Relaxed structures from a DFT study of the bcc Mo(110) / AlAu2-terminated P21/m AuAl(101) junction

They can include metastable forms and reference structures, such as a clean host or a free molecule. Learned potentials proposed many of the starting structures, and made any amorphous part.

One of the parted halves (36 Al and 36 Au atoms), relaxed in r2SCAN with the first 36 atoms held:
72
Lattice="9.6026 0 0 3.6434 9.6389 0 0 0 36" pbc="T T F"
Al 4.761 2.464 23.829
Al 5.975 5.677 23.829
Al 7.19 8.89 23.829
Al 8.394 1.076 24.426
Al 9.608 4.289 24.426
Al 10.822 7.502 24.426
Au 5.98 0.157 24.649
Au 7.194 3.37 24.649
Au 8.409 6.583 24.649
Au 1.242 0.134 24.725
Au 2.457 3.347 24.725
Au 3.671 6.56 24.725
Au 5.093 2.335 26.436
Au 9.831 2.358 26.36
Au 6.308 5.548 26.436
Au 11.045 5.571 26.36
Au 7.522 8.761 26.436
Au 12.26 8.784 26.36
Al 2.68 1.417 26.66
Al 3.894 4.63 26.66
Al 5.109 7.842 26.66
Al 6.313 0.028 27.256
Al 7.527 3.241 27.256
Al 8.741 6.454 27.256
Al 8.931 0.862 28.276
Al 10.146 4.075 28.276
Al 11.36 7.288 28.276
Al 4.176 2.686 28.872
Al 5.39 5.899 28.872
Al 6.605 9.112 28.872
Au 1.762 1.768 29.096
Au 2.977 4.981 29.096
Au 4.191 8.194 29.096
Au 6.627 1.745 29.172
Au 7.842 4.957 29.172
Au 9.056 8.17 29.172
Au 9.903 2.329 17.499
Au 11.127 5.556 17.497
Au 12.328 8.759 17.494
Al 2.68 1.408 17.644
Au 5.093 2.334 17.596
Al 3.898 4.629 17.644
Au 6.313 5.551 17.598
Al 5.101 7.838 17.644
Au 7.518 8.752 17.593
Al 6.325 0.024 18.109
Al 7.546 3.242 18.11
Al 8.766 6.456 18.109
Al 8.992 0.838 19.291
Al 10.213 4.058 19.285
Al 11.425 7.272 19.296
Al 4.233 2.67 19.957
Al 5.45 5.884 19.959
Al 6.663 9.097 19.956
Au 1.852 1.74 20.233
Au 6.712 1.722 20.227
Au 7.932 4.937 20.227
Au 3.068 4.953 20.235
Au 9.141 8.147 20.23
Au 4.281 8.167 20.235
Au 9.261 0.742 21.944
Au 4.42 0.76 21.889
Au 5.634 3.973 21.888
Au 10.474 3.953 21.941
Au 6.849 7.187 21.889
Au 11.691 7.167 21.946
Al 8.07 3.031 22.184
Al 9.286 6.244 22.186
Al 10.501 9.457 22.185
Al 2.097 1.647 22.811
Al 3.31 4.859 22.812
Al 4.526 8.073 22.813
